Relaxed point defects in SiTeS (P21/c)

Each is one defect in a periodic cell, named by the atoms that it adds and removes. Nearby atoms may have rearranged, and its site needn't be the most stable one. Unless it was free, the lattice is the bulk crystal's, which may come from another functional.

One Te vacancy (S24Si24Te23), relaxed in r2SCAN+rVV10:
71
Lattice="-12.6608 0 -5.1066 9.6258 7.6883 -6.8909 6.5908 0 -18.8884" pbc="T T T"
Si 8.165 6.678 -25.951
Te 6.834 4.667 -25.303
Si 0.637 6.592 -25.323
S 10.154 6.739 -25.14
Te -0.825 4.67 -24.704
S 2.602 6.43 -24.507
Si 7.041 4.788 -22.798
Te 13.214 6.822 -22.717
Si -0.506 4.766 -22.204
Te 5.728 6.837 -22.211
S 6.337 2.914 -22.024
S 9.034 4.732 -22.011
S 1.512 4.721 -21.488
S -1.176 2.879 -21.432
Te 2.208 0.838 -21.286
Si 8.325 2.863 -21.214
Si 0.841 2.847 -20.691
Si 5.911 6.79 -19.69
Te 4.453 4.847 -19.1
S 4.939 1.132 -18.884
S 7.911 6.785 -18.909
Te 8.4 3.117 -18.703
S -2.164 0.886 -18.339
Te -2.927 4.869 -18.289
S 0.526 6.764 -18.288
Te 1.089 2.997 -18.196
Si 6.767 1.405 -17.771
Si -0.176 0.951 -17.533
Si -7.467 0.776 -17.109
Si 4.754 4.778 -16.594
Te 10.891 6.815 -16.422
S 4.007 2.888 -15.9
S 6.782 4.591 -15.932
Te 3.532 6.814 -15.853
Si -2.565 4.911 -15.792
Si 6.117 2.537 -15.64
S -3.261 3.006 -15.086
S -0.535 4.797 -15.102
Te 0.056 0.883 -15.023
Te -7.113 0.963 -14.606
Si -1.241 2.913 -14.355
Si 11.169 6.773 -13.911
Si 3.783 6.653 -13.352
Te 6.781 2.328 -13.177
Te 2.483 4.614 -12.73
S 3.138 0.856 -12.599
S 5.774 6.679 -12.554
Te -5.002 4.785 -12.081
S -4.349 1 -12.016
Te -0.978 2.986 -11.847
Si -2.352 0.986 -11.227
S -2.061 7.11 -11.234
Si -9.719 0.98 -10.619
Si 2.691 4.759 -10.225
Te 8.895 6.978 -9.924
Si -4.755 4.771 -9.577
Te 1.317 6.739 -9.567
S 4.706 4.777 -9.488
S 2.068 2.856 -9.449
S -5.459 2.899 -8.803
S -2.754 4.706 -8.807
Te -2.126 0.822 -8.72
Si 4.093 2.861 -8.745
Te -9.488 0.918 -8.093
Si -3.45 2.831 -8.038
Si 8.866 6.928 -7.387
S 0.931 0.997 -6.264
Te 4.366 2.911 -6.229
S -6.534 0.851 -5.704
Te -3.2 2.883 -5.533
Si -4.544 0.877 -4.906

B in place of one Si atom (BS16Si15Te16, charge -1), loosely relaxed in r2SCAN+rVV10:
48
Lattice="5.2319 -7.6883 5.7014 5.2319 7.6883 5.7014 -4.3938 0 12.5922" pbc="T T T"
B 0.632 0.924 0.71
Te 0.888 0.853 3.042
Te 3.234 -2.976 5.573
Te 3.277 4.767 5.567
S 3.9 0.951 5.677
S -0.87 -0.958 6.289
Si 5.894 0.957 6.466
Si -1.508 0.95 7.052
Si 3.474 -2.891 8.088
Si 3.475 4.817 8.067
Te 2.125 -0.868 8.722
S 2.803 -4.771 8.847
S 2.812 2.918 8.832
S 5.464 -2.908 8.852
S 5.471 4.79 8.86
Te 6.152 0.878 8.981
Si 4.849 -4.869 9.534
Te -1.31 0.86 9.559
Si 4.806 2.896 9.612
Si 2.364 -0.969 11.232
S 9.296 1.002 11.485
Te 1.063 -3.006 11.88
Te 1.006 4.723 11.884
S 4.362 -0.943 12.017
S 1.701 0.931 11.981
Te 5.073 -4.756 12.06
Te 5.023 2.978 12.129
S -3.05 -0.74 12.677
Si 3.696 0.953 12.764
Si 1.276 -2.912 14.406
Te 7.348 -0.865 14.411
Si 1.239 4.821 14.397
Te -0.074 -0.888 15.014
S 0.584 -4.794 15.146
S 0.595 2.905 15.137
S 3.251 -2.946 15.22
S 3.25 4.785 15.159
Te 3.932 0.87 15.276
Si 2.589 2.892 15.913
Si 2.566 -4.84 16.005
Si 7.596 -0.967 16.923
Si 0.16 -0.955 17.522
S 6.953 0.936 17.672
S 2.155 -0.944 18.317
Te 2.825 2.99 18.426
Te 2.734 -4.907 18.483
Te 5.155 -0.846 20.744
Si 5.467 -0.865 23.286

B in place of one Si atom (BS16Si15Te16, charge +1), loosely relaxed in r2SCAN+rVV10:
48
Lattice="5.2319 -7.6883 5.7014 5.2319 7.6883 5.7014 -4.3938 0 12.5922" pbc="T T T"
Te 0.874 0.852 3.1
Te 3.912 -3.269 5.558
Te 3.344 4.671 5.621
S 3.987 0.788 5.653
S -0.929 -0.957 6.438
B 5.503 -6.807 6.579
Si 3.548 4.841 8.121
Si 3.677 -2.897 8.199
Te 2.31 -0.85 8.588
S 2.895 -4.75 8.871
S 2.875 2.936 8.859
S 5.569 4.79 8.875
S 5.616 -2.936 9.042
Te 6.214 0.858 8.973
Si 4.879 2.896 9.605
Si 4.891 -4.884 9.706
Te -1.477 0.84 9.683
Si 9.725 -0.885 10.685
Si 2.481 -0.953 11.142
Te 1.099 -2.958 11.714
S 8.948 0.825 11.679
S 1.79 0.951 11.837
Te 0.964 4.714 11.91
S 4.442 -0.93 11.999
Te 5.088 3.008 12.108
Te 5.057 -4.768 12.22
S -3.176 -0.536 12.664
Si 3.755 0.982 12.714
Si 3.638 -6.73 12.831
Si 1.219 -2.879 14.22
Si 1.175 4.846 14.409
Te 7.393 -0.862 14.483
S 0.431 -4.771 14.903
Te -0.075 -0.85 14.921
S 0.508 2.931 15.128
S 3.19 4.801 15.147
S 3.143 -2.966 15.175
Te 3.907 0.886 15.226
Si 2.348 -4.839 15.838
Si 2.529 2.89 15.858
Si 7.562 -0.978 16.986
Si 0.479 -0.917 17.355
S 6.898 0.942 17.697
S 2.429 -0.824 18.185
Te 2.016 -4.615 18.444
Te 2.766 3.066 18.361
Si 1.601 0.976 19.058
Te 5.077 -0.816 20.756

B in place of one Si atom (BS16Si15Te16, charge +3, atomic moments summing to 1.1 μB), loosely relaxed in r2SCAN+rVV10:
48
Lattice="5.2319 -7.6883 5.7014 5.2319 7.6883 5.7014 -4.3938 0 12.5922" pbc="T T T"
Te 0.52 0.695 3.105
Te 3.861 -3.292 5.611
Te 3.727 4.543 5.558
S 3.829 0.702 5.735
B 5.448 -6.779 6.497
S -0.782 -0.944 6.537
Si 5.827 0.925 6.533
Si -1.513 0.979 7.187
Si 3.847 4.795 8.101
Si 3.675 -2.868 8.241
Te 2.348 -0.812 8.669
S 3.002 2.979 8.823
S 5.816 4.669 8.919
S 2.795 -4.669 8.957
Te 6.202 0.753 8.998
S 5.643 -3.036 9.053
Te -1.527 0.857 9.725
Si 4.972 2.829 9.687
Si 4.766 -4.867 9.795
Si 2.453 -0.97 11.217
Si 2.528 6.708 11.302
S 8.925 0.762 11.508
Te 1.078 4.728 11.745
Te 1.048 -2.97 11.766
S 1.762 0.951 11.872
S 4.417 -0.937 12.085
Te 5.1 2.991 12.174
Te 5.102 -4.726 12.268
S -3.109 -0.455 12.623
Si 3.72 0.983 12.754
Si 1.112 -2.865 14.26
Si 1.191 4.858 14.26
Te 7.845 -0.748 14.44
S 0.3 -4.759 14.928
S 0.439 2.953 14.946
Te -0.175 -0.823 14.954
S 3.151 4.779 15.133
S 3.019 -2.964 15.255
Te 3.834 0.871 15.276
Si 2.228 -4.861 15.84
Si 2.421 2.869 15.768
Si 0.396 -0.932 17.365
S 7.034 0.942 17.619
S 2.36 -0.765 18.176
Te 2.444 3.146 18.33
Te 1.966 -4.634 18.477
Te 5.104 -0.802 20.62
Si 5.477 -0.857 23.104

B in place of one Si atom (BS16Si15Te16, atomic moments summing to 0.6 μB), loosely relaxed in r2SCAN+rVV10:
48
Lattice="5.2319 -7.6883 5.7014 5.2319 7.6883 5.7014 -4.3938 0 12.5922" pbc="T T T"
Te 0.875 0.855 3.064
Te 3.584 -3.131 5.565
Te 3.32 4.705 5.599
S 3.944 0.864 5.671
S -0.906 -0.958 6.373
B 5.647 -6.748 6.483
Si -1.558 0.955 7.094
Si 3.601 -2.884 8.123
Si 3.529 4.834 8.099
Te 2.249 -0.848 8.656
S 2.858 -4.742 8.862
S 2.857 2.938 8.855
S 5.537 4.796 8.872
S 5.56 -2.919 8.962
Te 6.189 0.877 8.964
Si 4.873 -4.866 9.631
Te -1.411 0.81 9.623
Si 4.859 2.903 9.615
Si 9.766 -0.867 10.69
Si 2.438 -0.96 11.182
S 9.074 0.912 11.601
Te 1.092 -2.985 11.791
S 1.76 0.947 11.894
Te 0.968 4.719 11.891
S 4.414 -0.933 12.013
Te 5.089 2.999 12.126
Te 5.08 -4.768 12.156
S -3.129 -0.6 12.646
Si 3.739 0.978 12.726
Si 1.244 -2.896 14.309
Si 1.196 4.846 14.399
Te 7.388 -0.861 14.455
S 0.49 -4.789 14.998
Te -0.072 -0.865 14.958
S 0.535 2.934 15.133
S 3.187 -2.978 15.21
Te 3.914 0.894 15.238
S 3.207 4.803 15.152
Si 2.437 -4.871 15.904
Si 2.546 2.9 15.881
Si 7.573 -0.97 16.961
Si 0.313 -0.955 17.443
S 6.921 0.945 17.683
S 2.301 -0.875 18.229
Te 2.802 3.04 18.388
Te 2.334 -4.769 18.458
Si 1.558 0.971 19.045
Te 5.088 -0.834 20.753

B in place of one Si atom (BS16Si15Te16, charge +2, atomic moments summing to 0.6 μB), loosely relaxed in r2SCAN+rVV10:
48
Lattice="5.2319 -7.6883 5.7014 5.2319 7.6883 5.7014 -4.3938 0 12.5922" pbc="T T T"
Te 0.897 0.828 3.074
Te 3.894 -3.269 5.594
Te 3.715 4.58 5.626
S 3.848 0.715 5.721
S -0.885 -0.972 6.439
B 5.554 -6.786 6.553
Si 5.828 0.927 6.56
Si -1.553 0.96 7.101
Si 3.711 -2.885 8.241
Si 3.71 4.852 8.187
Te 2.324 -0.852 8.636
S 2.966 2.952 8.846
S 2.928 -4.746 8.887
S 5.674 -2.957 9.041
Te 6.206 0.798 9.033
S 5.701 4.753 8.991
Te -1.506 0.841 9.65
Si 4.931 -4.902 9.695
Si 4.932 2.864 9.693
Si 2.435 -0.975 11.184
Si 2.398 6.705 11.242
S 8.996 0.756 11.629
Te 1.06 -2.989 11.735
Te 0.99 4.726 11.826
S 1.74 0.94 11.861
S 4.381 -0.957 12.085
Te 5.109 -4.776 12.199
Te 5.07 2.967 12.188
S -3.042 -0.449 12.592
Si 3.691 0.964 12.762
Si 1.156 -2.881 14.232
Si 1.147 4.85 14.32
Te 7.519 -0.851 14.419
S 0.346 -4.768 14.909
Te -0.125 -0.838 14.924
S 0.415 2.944 15.032
S 3.079 -2.979 15.184
S 3.125 4.785 15.156
Te 3.818 0.874 15.292
Si 2.284 -4.863 15.812
Si 2.411 2.878 15.81
Si 0.412 -0.925 17.354
S 6.956 0.945 17.618
S 2.366 -0.758 18.2
Te 2.002 -4.612 18.434
Te 2.432 3.155 18.377
Te 5.076 -0.8 20.685
Si 5.504 -0.834 23.166

One interstitial H atom (HS16Si16Te16, charge -1), loosely relaxed in r2SCAN+rVV10:
49
Lattice="5.2319 -7.6883 5.7014 5.2319 7.6883 5.7014 -4.3938 0 12.5922" pbc="T T T"
Te 0.871 0.806 3.301
Te 3.307 4.684 5.533
Te 3.284 -3.032 5.585
S 3.885 0.925 5.639
S -0.823 -0.95 6.304
Si 5.88 0.979 6.421
Si 5.499 -6.293 6.582
H 4.817 -5.066 7.104
Si -1.481 0.946 7.081
Si 3.507 4.809 8.031
Si 3.532 -2.949 8.113
Te 2.197 -0.893 8.693
S 2.829 2.923 8.816
S 5.497 4.779 8.849
S 5.516 -2.958 8.908
Te 6.117 0.865 8.921
S 2.798 -4.744 9.01
Te -1.283 0.827 9.578
Si 4.819 2.891 9.604
Si 4.846 -4.854 9.703
Si 2.385 -0.972 11.203
Si 2.421 6.729 11.206
S 8.854 0.914 11.26
Te 1.028 -2.974 11.847
Te 1.061 4.72 11.817
S 1.721 0.934 11.943
S 4.376 -0.948 12.012
Te 5.051 2.973 12.123
Te 5.054 -4.692 12.209
S -3.193 -0.6 12.654
Si 3.709 0.955 12.745
Si 1.255 4.815 14.338
Si 1.301 -2.91 14.358
Te 7.406 -0.861 14.397
Te -0.089 -0.928 15.012
S 0.672 -4.809 15.116
S 3.311 -2.917 15.085
S 0.605 2.909 15.096
S 3.258 4.786 15.118
Te 3.927 0.874 15.259
Si 2.669 -4.798 15.926
Si 2.592 2.901 15.892
Si 0.175 -0.987 17.52
S 6.995 0.937 17.66
S 2.175 -0.919 18.292
Te 2.956 -4.649 18.371
Te 2.815 3.021 18.405
Te 5.152 -0.873 20.682
Si 5.384 -0.88 23.214

One interstitial H atom (HS16Si16Te16, atomic moments summing to 0.6 μB), loosely relaxed in r2SCAN+rVV10:
49
Lattice="5.2319 -7.6883 5.7014 5.2319 7.6883 5.7014 -4.3938 0 12.5922" pbc="T T T"
Te 0.858 0.874 3.303
Te 3.273 4.648 5.541
Te 3.223 -2.97 5.591
S 3.883 0.935 5.674
S -0.849 -0.937 6.315
Si 5.605 -6.504 6.54
Si 5.882 0.956 6.457
H 5.242 -4.987 6.704
Si -1.516 0.96 7.068
Si 3.495 4.79 8.048
Si 3.472 -2.879 8.108
Te 2.11 -0.871 8.725
S 2.814 2.91 8.831
S 2.803 -4.749 8.907
S 5.471 -2.895 8.885
S 5.487 4.77 8.85
Te 6.108 0.831 8.963
Te -1.318 0.841 9.59
Si 4.812 2.877 9.607
Si 4.81 -4.782 9.685
Si 9.738 -0.942 10.612
Si 2.362 -0.964 11.231
S 8.903 0.894 11.306
Te 1.096 4.671 11.844
Te 1.028 -2.988 11.867
S 4.361 -0.939 12.01
S 1.705 0.937 11.982
Te 5.038 2.968 12.12
Te 5.035 -4.688 12.193
S -3.192 -0.747 12.656
Si 3.702 0.959 12.767
Si 1.275 -2.863 14.373
Te 7.4 -0.875 14.399
Si 1.288 4.814 14.365
Te -0.105 -0.88 15.006
S 3.299 -2.871 15.093
S 0.619 2.921 15.136
S 0.634 -4.739 15.209
S 3.281 4.793 15.161
Te 3.941 0.865 15.28
Si 2.667 -4.757 15.881
Si 2.619 2.895 15.915
Si 7.625 -0.96 16.908
Si 0.155 -0.957 17.511
S 6.961 0.939 17.66
S 2.161 -0.933 18.275
Te 3.02 -4.714 18.391
Te 2.826 2.98 18.426
Te 5.159 -0.877 20.679

One interstitial H atom (HS32Si32Te32, charge +1), relaxed in r2SCAN+rVV10:
97
Lattice="0 -15.3765 0 -4.3938 -7.6883 12.5922 -10.4639 0 -11.4027" pbc="T T T"
Si -9.846 -14.406 -10.714
Si -9.789 -6.749 -10.635
H -11.547 -15.372 -8.252
S -10.248 -10.622 -8.257
S -10.166 -2.955 -8.31
Te -9.753 -14.566 -8.143
Te -9.546 -6.838 -8.122
Si -10.865 -4.82 -7.478
Si -10.986 -12.425 -7.416
Te -7.251 -10.648 -5.831
Te -7.245 -2.976 -5.829
S -6.582 -14.447 -5.711
S -6.566 -6.754 -5.697
S -11.275 -16.295 -5.083
S -11.333 -8.611 -5.115
Te -10.63 -4.712 -4.975
Si -4.576 -14.414 -4.944
Te -10.65 -12.379 -4.933
Si -4.561 -6.732 -4.936
Si -11.963 -14.412 -4.295
Si -11.988 -6.724 -4.342
Si -7.008 -10.568 -3.321
Si -7 -2.889 -3.319
Te -8.338 -16.252 -2.673
Te -8.36 -8.56 -2.684
S -7.669 -12.458 -2.554
S -5.005 -10.595 -2.555
S -7.663 -4.778 -2.551
S -4.998 -2.916 -2.553
Te -4.332 -14.5 -2.433
Te -4.314 -6.817 -2.425
S -12.434 -18.285 -1.938
S -12.435 -10.593 -1.948
Te -11.72 -14.496 -1.796
Si -5.667 -12.484 -1.789
Te -11.722 -6.812 -1.83
Si -5.659 -4.806 -1.787
Si -13.086 -20.19 -1.202
Si -13.09 -12.488 -1.186
Si -8.091 -16.337 -0.163
Si -8.106 -8.644 -0.174
Te -2.022 -2.996 -0.168
Te -2.031 -10.669 -0.133
S -1.394 -14.456 -0.028
S -1.331 -6.77 0.007
Te -9.432 -18.355 0.466
Te -9.447 -10.66 0.459
S -6.084 -16.307 0.602
S -8.756 -14.452 0.607
S -6.101 -8.623 0.586
S -8.764 -6.758 0.607
Te -5.421 -12.401 0.721
Te -5.413 -4.729 0.722
S -13.528 -16.329 1.188
S -13.572 -8.619 1.176
Te -12.866 -20.09 1.325
Te -12.834 -12.427 1.322
Si -6.752 -14.418 1.367
Si -6.759 -6.738 1.365
Si -1.688 -2.947 2.317
Si -1.803 -10.557 2.37
Si -9.199 -18.262 2.975
Te -2.923 -16.191 3.038
Si -9.203 -10.583 2.968
Te -3.116 -8.536 3.015
S -2.505 -12.42 3.205
S -2.419 -4.757 3.152
Te -10.549 -16.252 3.608
Te -10.556 -8.576 3.61
S -9.858 -20.155 3.737
S -7.198 -18.289 3.747
S -9.853 -12.474 3.74
S -7.203 -10.594 3.742
Te -6.498 -14.491 3.874
Te -6.505 -6.813 3.875
Si -7.857 -20.182 4.51
Si -7.854 -12.485 4.516
Si -2.876 -8.631 5.529
Si -2.824 -16.348 5.603
Si -10.299 -16.327 6.118
Si -10.307 -8.648 6.118
Te -4.191 -18.357 6.165
Te -4.227 -10.64 6.166
S -3.493 -14.447 6.31
S -3.528 -6.74 6.301
S -8.294 -16.305 6.877
S -8.304 -8.612 6.879
Te -7.627 -20.087 7.018
Te -7.612 -12.404 7.024
Si -3.97 -18.259 8.692
Si -3.969 -10.58 8.674
Te -5.335 -16.261 9.315
Te -5.341 -8.574 9.283
S -4.622 -20.163 9.429
S -4.623 -12.474 9.437
Si -5.067 -16.345 11.827
Si -5.104 -8.655 11.782

One interstitial N atom (NS16Si16Te16, charge -3), loosely relaxed in r2SCAN+rVV10:
49
Lattice="5.2319 -7.6883 5.7014 5.2319 7.6883 5.7014 -4.3938 0 12.5922" pbc="T T T"
Te 0.964 0.837 3.137
Si 4.508 -1.075 5.004
Te 3.218 -3.124 5.614
Te 3.434 4.632 5.665
S 3.856 0.823 5.77
Si 5.81 0.785 6.678
Si -1.538 0.904 6.916
Si 3.515 -2.909 8.12
Si 3.546 4.995 8.138
S 5.565 -2.969 8.788
Te 2.156 -0.956 8.776
S 5.571 4.842 8.865
S 2.881 -4.768 8.965
S 2.764 3.258 9.144
Te 5.882 0.823 9.186
Te -1.327 0.73 9.421
Si 4.924 -4.839 9.599
Si 4.808 3.044 9.758
S 9.355 0.783 11.059
Si 2.602 -0.926 11.342
S 1.613 0.961 11.653
Te 0.89 -2.796 11.846
S 3.973 6.592 11.931
Te 5.35 -4.977 12.079
S 4.424 -1.213 12.102
Te 5.193 2.837 12.2
S -2.828 -1.004 12.564
Si 2.805 2.244 12.894
N 1.902 3.625 13.007
Si -3.597 0.877 13.193
Te 7.48 -0.616 14.2
Si 1.253 -3.002 14.29
Si 1.495 4.275 14.461
S 3.32 -3.105 14.823
Te 3.729 0.881 14.939
Te -0.018 -0.981 15.087
S 0.623 -4.851 15.183
S 0.561 2.771 15.738
S 3.25 4.626 15.693
Si 2.682 -4.889 15.795
Si 2.627 2.669 16.283
Si 7.254 -0.699 16.739
Te 5.239 -1.885 17.223
Si 0.463 6.512 17.28
S 7.026 1.318 17.492
Te 3.042 -4.814 18.3
S 2.037 -1.124 18.518
Te 2.987 2.627 18.747
Te 5.389 -1.281 20.347

One interstitial N atom (NS16Si16Te16, charge -1), loosely relaxed in r2SCAN+rVV10:
49
Lattice="5.2319 -7.6883 5.7014 5.2319 7.6883 5.7014 -4.3938 0 12.5922" pbc="T T T"
Te 1.036 0.936 3.284
Si 4.783 -1.116 5.268
Te 2.041 -2.277 5.454
Te 3.219 4.659 5.592
S 4.077 0.865 5.77
N 4.057 -2.378 6.183
S -0.973 -0.948 6.226
Si 3.832 -2.665 7.863
Si 3.363 4.766 8.101
S 3.13 -4.649 8.338
Te 2.094 -1.004 8.683
S 5.396 4.83 8.803
S 2.805 2.879 8.94
S 5.689 -2.758 8.957
Te 6.241 0.968 9.032
Si 4.928 -4.698 9.479
Te -1.203 0.808 9.486
Si 4.834 2.937 9.676
Si 2.406 -0.971 11.192
S 9.181 0.865 11.461
Te 1.013 -2.936 11.925
Te 1.01 4.661 11.913
Te 4.905 -4.668 12.023
S 4.383 -0.924 12.02
S 1.683 0.904 11.979
Te 5.11 2.957 12.198
S -3.001 -0.987 12.649
Si 3.645 -6.729 12.691
Si 3.673 0.966 12.764
Si -3.662 0.923 13.381
Si 1.326 -2.954 14.428
Te 7.23 -0.904 14.424
Si 1.283 4.756 14.417
S 0.7 -4.894 15.126
S 3.362 -3.007 15.12
S 3.306 4.732 15.118
S 0.626 2.877 15.207
Te -0.031 -1.091 15.334
Te 3.903 0.811 15.289
Si 2.691 -4.891 15.889
Si 2.645 2.863 15.947
Si 7.468 -0.964 16.929
Si 0.221 6.665 17.598
S 6.837 0.93 17.707
Te 2.874 -4.744 18.398
S 2.458 -0.853 18.385
Te 2.895 3.075 18.446
Si 1.668 1.003 19.111
Te 5.222 -0.903 20.799

One interstitial N atom (NS16Si16Te16, charge +1), loosely relaxed in r2SCAN+rVV10:
49
Lattice="5.2319 -7.6883 5.7014 5.2319 7.6883 5.7014 -4.3938 0 12.5922" pbc="T T T"
Si 0.544 0.856 0.902
Te 0.793 0.744 3.391
Te 3.377 -3.038 5.542
Te 3.189 4.706 5.586
S 3.871 0.949 5.761
S -0.919 -0.853 6.469
S 6.551 -3.184 7.979
Si 3.465 -3.049 8.051
Si 3.484 4.782 8.108
N 5.094 -3.556 8.616
Te 2.408 -0.894 8.738
S 5.498 4.745 8.846
Te 6.206 0.853 8.948
S 2.832 2.878 8.855
S 2.611 -4.797 8.974
Si 4.643 -4.95 9.645
Si 4.839 2.853 9.616
Te -1.373 1.006 9.661
Si 9.73 -0.957 10.635
Si 2.469 -0.997 11.263
S 9.073 0.947 11.433
Te 1.034 -2.954 11.881
S 1.778 0.918 11.937
Te 1.038 4.721 11.876
Te 4.982 -4.631 12.134
S 4.436 -0.961 12.109
Te 5.083 2.991 12.117
S -3.12 -0.935 12.621
Si 3.607 -6.625 12.825
Si 3.761 0.973 12.764
Si 1.159 -2.778 14.386
Si 1.286 4.822 14.385
Te 7.387 -0.883 14.47
Te -0.196 -0.774 15.01
S 3.288 4.829 15.141
S 0.503 -4.691 15.158
S 0.63 2.94 15.166
S 3.133 -2.766 15.253
Te 3.966 0.921 15.268
Si 2.471 -4.663 15.947
Si 2.637 2.936 15.926
Si 7.583 -0.918 16.989
Si 0.179 -0.886 17.509
S 6.87 0.988 17.695
S 2.231 -0.751 18.085
Te 2.81 3.085 18.436
Te 2.865 -4.806 18.578
Si 1.52 1.028 19.035
Te 5.156 -0.844 20.714

One interstitial N atom (NS16Si16Te16, charge -2, atomic moments summing to 0.5 μB), loosely relaxed in r2SCAN+rVV10:
49
Lattice="5.2319 -7.6883 5.7014 5.2319 7.6883 5.7014 -4.3938 0 12.5922" pbc="T T T"
Te 1.153 0.98 3.321
Si 4.792 -1.129 5.286
Te 2.04 -2.315 5.413
Te 3.027 4.63 5.625
S 4.078 0.852 5.786
N 4.039 -2.384 6.178
S -1.008 -0.905 6.222
Si 3.827 -2.679 7.853
Si 3.238 4.709 8.062
S 3.157 -4.671 8.351
Te 2.076 -1.009 8.671
S 5.28 4.831 8.769
S 5.682 -2.729 8.941
S 2.751 2.826 8.983
Te 6.279 1.015 9.059
Si 4.977 -4.691 9.471
Te -1.231 0.825 9.473
Si 4.787 2.943 9.667
Si 2.395 -0.988 11.181
S 9.369 0.614 11.499
Te 1.04 -2.97 11.914
Te 1.007 4.642 11.881
Te 4.948 -4.684 12.019
S 4.364 -0.901 12.022
S 1.634 0.866 11.981
Te 5.071 2.954 12.197
Si 3.591 -6.689 12.676
S -2.586 -0.843 12.663
Si 3.622 0.973 12.772
Si -3.504 0.897 13.395
Si 1.32 -2.94 14.425
Te 7.184 -0.904 14.43
Si 1.227 4.81 14.391
S 0.684 -4.869 15.135
S 3.357 -2.99 15.104
S 3.255 4.755 15.12
S 0.567 2.925 15.205
Te 3.856 0.836 15.303
Te -0.006 -1.059 15.351
Si 2.682 -4.867 15.898
Si 2.579 2.898 15.938
Si 7.433 -0.958 16.922
Si 0.553 6.432 17.585
S 6.776 0.931 17.7
Te 2.815 -4.639 18.388
S 2.461 -0.856 18.424
Te 2.848 3.096 18.439
Si 1.664 1.007 19.135
Te 5.227 -0.85 20.78

One interstitial N atom (NS16Si16Te16, atomic moments summing to 0.6 μB), loosely relaxed in r2SCAN+rVV10:
49
Lattice="5.2319 -7.6883 5.7014 5.2319 7.6883 5.7014 -4.3938 0 12.5922" pbc="T T T"
Te 1.008 0.942 3.266
Si 4.798 -1.087 5.278
Te 2.004 -2.195 5.517
Te 3.302 4.656 5.617
S 4.119 0.902 5.743
N 4.004 -2.314 6.205
S -0.972 -0.965 6.275
Si 3.906 -2.639 7.9
Si 3.409 4.796 8.117
S 3.104 -4.563 8.401
Te 2.32 -0.81 8.689
S 5.445 4.781 8.842
S 5.782 -2.792 8.909
S 2.807 2.902 8.917
Te 6.275 0.947 9.045
Si 4.939 -4.688 9.496
Te -1.187 0.832 9.474
Si 4.82 2.884 9.674
Si 2.337 -1.004 11.215
S 9.189 0.874 11.448
Te 0.962 -2.979 11.875
Te 0.997 4.649 11.884
Te 4.942 -4.66 12.035
S 4.315 -0.973 12.029
S 1.619 0.877 11.966
Te 5.038 2.896 12.2
S -2.969 -0.956 12.636
Si 3.652 -6.717 12.684
Si 3.608 0.921 12.767
Si -3.655 0.945 13.363
Si 1.278 -3 14.403
Te 7.275 -0.876 14.416
Si 1.279 4.752 14.396
S 0.698 -4.946 15.094
S 3.301 -2.983 15.103
S 3.304 4.696 15.098
S 0.591 2.896 15.216
Te 3.802 0.753 15.28
Te -0.146 -1.188 15.377
Si 2.682 -4.888 15.885
Si 2.611 2.849 15.942
Si 7.484 -0.984 16.926
Si 0.253 6.681 17.587
S 6.855 0.921 17.683
Te 2.849 -4.7 18.392
S 2.461 -0.879 18.387
Te 2.926 3.056 18.44
Si 1.704 1.001 19.122
Te 5.255 -0.893 20.79

One interstitial B atom (BS16Si16Te16, charge +3), loosely relaxed in r2SCAN+rVV10:
49
Lattice="5.2319 -7.6883 5.7014 5.2319 7.6883 5.7014 -4.3938 0 12.5922" pbc="T T T"
Si 0.589 0.9 0.799
Te 0.899 0.845 3.283
Te 3.317 4.706 5.543
Te 3.535 -3.224 5.609
S 3.845 0.797 5.766
S -0.85 -0.792 6.334
B 5.703 -3.033 6.548
Si 5.809 0.792 6.663
Si 3.26 -2.765 8.132
Si 3.516 4.841 8.071
S 5.506 -2.883 8.483
Te 2.063 -0.725 8.761
S 2.793 2.947 8.8
S 2.777 -4.705 8.86
S 5.518 4.729 8.87
Te 6.053 0.762 9.136
Si 4.815 -4.827 9.536
Te -1.32 1.006 9.522
Si 4.752 2.885 9.647
Si 2.314 -0.964 11.297
S 9.097 0.954 11.401
Te 0.983 -3.01 11.861
Te 1.121 4.734 11.873
Te 5.083 -4.538 12.023
S 1.663 0.94 12.024
S 4.308 -0.963 12.054
Te 4.997 3.003 12.155
S -3.029 -0.855 12.516
Si 3.684 -6.564 12.684
Si 3.684 0.962 12.792
Si 1.279 -2.776 14.335
Te 7.401 -0.829 14.413
Si 1.278 4.829 14.397
Te -0.004 -0.682 14.924
S 3.295 -2.806 15.084
S 0.56 2.93 15.132
S 0.54 -4.561 15.297
Te 3.942 0.874 15.294
S 3.21 4.782 15.33
Si 2.605 -4.658 15.859
Si 2.537 2.837 15.943
Si 7.617 -0.882 16.931
Si 0.082 -0.954 17.362
S 6.931 1.049 17.613
S 2.023 -1.338 18.377
Te 2.835 -4.647 18.485
Te 2.836 2.661 18.493
Te 5.157 -0.812 20.652
Si 5.4 -0.932 23.151

One interstitial B atom (BS16Si16Te16, charge +1), loosely relaxed in r2SCAN+rVV10:
49
Lattice="5.2319 -7.6883 5.7014 5.2319 7.6883 5.7014 -4.3938 0 12.5922" pbc="T T T"
Si 0.691 0.987 0.758
Te 0.91 0.967 3.277
Si 4.568 -0.98 5.024
Te 3.26 4.698 5.518
Te 3.237 -2.978 5.687
S 3.871 0.899 5.784
S -0.782 -0.855 6.238
Si 5.884 0.962 6.507
Si 3.546 4.777 8.033
Si 3.39 -2.793 8.196
Te 1.923 -0.8 8.737
S 5.556 4.793 8.784
S 5.403 -2.779 8.931
S 2.907 2.906 8.876
S 2.769 -4.699 8.954
Te 6.218 0.891 9.001
Te -1.437 0.822 9.514
Si 4.796 -4.71 9.65
Si 4.913 2.928 9.639
Si 2.487 6.772 11.099
Si 2.004 -0.798 11.266
S 9.202 0.916 11.272
Te 1.202 4.662 11.719
Te 1.018 -3.002 11.907
S 3.986 -0.535 11.989
S 0.679 0.772 12.094
Te 5.24 3.124 12.14
Te 5.054 -4.65 12.159
S -2.991 -0.919 12.629
Si 3.711 -6.681 12.713
Si 3.723 1.331 12.999
B 1.759 1.726 13.115
Si 1.451 4.77 14.208
Te 7.447 -0.864 14.3
Si 1.217 -2.876 14.416
S 0.954 2.594 14.669
S 3.23 -2.908 15.149
Te -0.126 -0.886 15.123
S 3.369 4.738 15.145
S 0.541 -4.762 15.173
Te 4.285 0.886 15.406
Si 2.559 -4.798 15.906
Si 2.846 2.807 15.945
Si 0.264 6.684 17.509
S 6.96 0.922 17.6
S 2.205 -0.89 18.309
Te 2.828 -4.669 18.406
Te 2.686 3.065 18.414
Te 5.177 -1.101 20.669
